Relaxed crystal structures

CoRh3 (P63/mmc), relaxed in r2SCAN:
{"group": "P6_3/mmc", "cell": {"a": 5.336, "c": 4.292}, "sites": [["Co", "2c", "1/3", "2/3", 0.25], ["Rh", "6h", 0.8314, 0.6628, 0.25]]}

RhPd5 (P-3m1), relaxed in r2SCAN:
{"group": "P-3m1", "cell": {"a": 2.754, "c": 13.568}, "sites": [["Rh", "1a", 0, 0, 0], ["Pd", "2d", "1/3", "2/3", 0.1632], ["Pd", "2d", "1/3", "2/3", 0.6683], ["Pd", "1b", 0, 0, 0.5]]}

LaNi4Rh (Cmmm), relaxed in r2SCAN:
{"group": "Cmmm", "cell": {"a": 4.88, "b": 9.05, "c": 3.982}, "sites": [["La", "2a", 0, 0, 0], ["Ni", "4i", 0, 0.3187, 0], ["Ni", "4f", 0.25, 0.25, 0.5], ["Rh", "2c", 0.5, 0, 0.5]]}

Ti2MnRh (Fm-3m), relaxed in r2SCAN:
{"group": "Fm-3m", "cell": {"a": 6.048}, "sites": [["Ti", "8c", 0.25, 0.25, 0.25], ["Mn", "4a", 0, 0, 0], ["Rh", "4b", 0.5, 0.5, 0.5]]}

Sc2MnRh (Fm-3m), relaxed in r2SCAN:
{"group": "Fm-3m", "cell": {"a": 6.605}, "sites": [["Sc", "8c", 0.25, 0.25, 0.25], ["Mn", "4a", 0, 0, 0], ["Rh", "4b", 0.5, 0.5, 0.5]]}

WCo2Rh (Cmcm), relaxed in r2SCAN:
{"group": "Cmcm", "cell": {"a": 5.311, "b": 8.936, "c": 4.207}, "sites": [["W", "4c", 0, 0.3375, 0.25], ["Rh", "4c", 0, 0.8382, 0.25], ["Co", "8g", 0.2563, 0.079, 0.25]]}
